Relaxed surfaces of AlMg2Rh2 (I4/mmm)

Miller indices refer to the conventional cell with roughly a = 3.0 Å, c = 16.4 Å. A slab's termination, or an adsorbate's site, needn't be the most stable one. Unless it was free, the lattice is the bulk crystal's, which may come from another functional.

A (001) slab (AlMg2Rh2), relaxed in RPBE:
5
Lattice="3.0823 0 0 0 3.0823 0 0 0 20.4734" pbc="T T F"
Mg 0 0 7.214
Rh 1.541 1.541 8.766
Al 0 0 10.237
Rh 1.541 1.541 11.707
Mg 0 0 13.259

A (001) slab with H added as an adsorbate (Al4HMg8Rh8), relaxed in RPBE with the first 12 atoms held:
21
Lattice="6.1647 0 0 0 6.1647 0 0 0 20.4734" pbc="T T F"
Mg 0 0 5.964
Mg 3.082 0 5.964
Mg 0 3.082 5.964
Mg 3.082 3.082 5.964
Rh 1.541 1.541 7.516
Rh 4.623 1.541 7.516
Rh 1.541 4.623 7.516
Rh 4.623 4.623 7.516
Al 0 0 8.987
Al 3.082 0 8.987
Al 0 3.082 8.987
Al 3.082 3.082 8.987
Rh 4.623 4.623 10.437
Rh 1.541 1.541 10.526
Rh 4.624 1.541 10.451
Rh 1.541 4.623 10.451
Mg 3.118 3.118 12.01
Mg 6.129 3.118 12.01
Mg 3.118 6.129 12.01
Mg 6.129 6.129 12.01
H 1.54 1.541 12.245

A (001) slab with H added as an adsorbate (Al4HMg8Rh8), relaxed in RPBE with the first 12 atoms held:
21
Lattice="6.1647 0 0 0 6.1647 0 0 0 20.4734" pbc="T T F"
Mg 0 0 5.964
Mg 3.082 0 5.964
Mg 0 3.082 5.964
Mg 3.082 3.082 5.964
Rh 1.541 1.541 7.516
Rh 4.623 1.541 7.516
Rh 1.541 4.623 7.516
Rh 4.623 4.623 7.516
Al 0 0 8.987
Al 3.082 0 8.987
Al 0 3.082 8.987
Al 3.082 3.082 8.987
Rh 1.541 1.551 10.41
Rh 1.541 4.613 10.41
Rh 4.623 1.499 10.491
Rh 4.623 4.665 10.491
Mg 3.087 3.082 11.979
Mg 6.16 3.082 11.979
Mg 0.098 0 12.187
Mg 2.984 0 12.187
H 1.541 0 13.569

A (001) slab with CH3 added as an adsorbate (Al4CH3Mg8Rh8), relaxed in RPBE with the first 12 atoms held:
24
Lattice="6.1647 0 0 0 6.1647 0 0 0 20.4734" pbc="T T F"
Mg 0 0 5.964
Mg 3.082 0 5.964
Mg 0 3.082 5.964
Mg 3.082 3.082 5.964
Rh 1.541 1.541 7.516
Rh 4.623 1.541 7.516
Rh 1.541 4.623 7.516
Rh 4.623 4.623 7.516
Al 0 0 8.987
Al 3.082 0 8.987
Al 0 3.082 8.987
Al 3.082 3.082 8.987
Rh 4.623 1.547 10.41
Rh 4.624 4.619 10.412
Rh 1.541 1.495 10.487
Rh 1.541 4.669 10.486
Mg 0.008 3.081 11.956
Mg 3.07 3.082 11.959
Mg 3.209 0.003 12.171
Mg 6.051 0.003 12.195
C 4.688 6.154 14.123
H 3.667 5.902 14.488
H 4.933 0.935 14.639
H 5.305 5.366 14.598
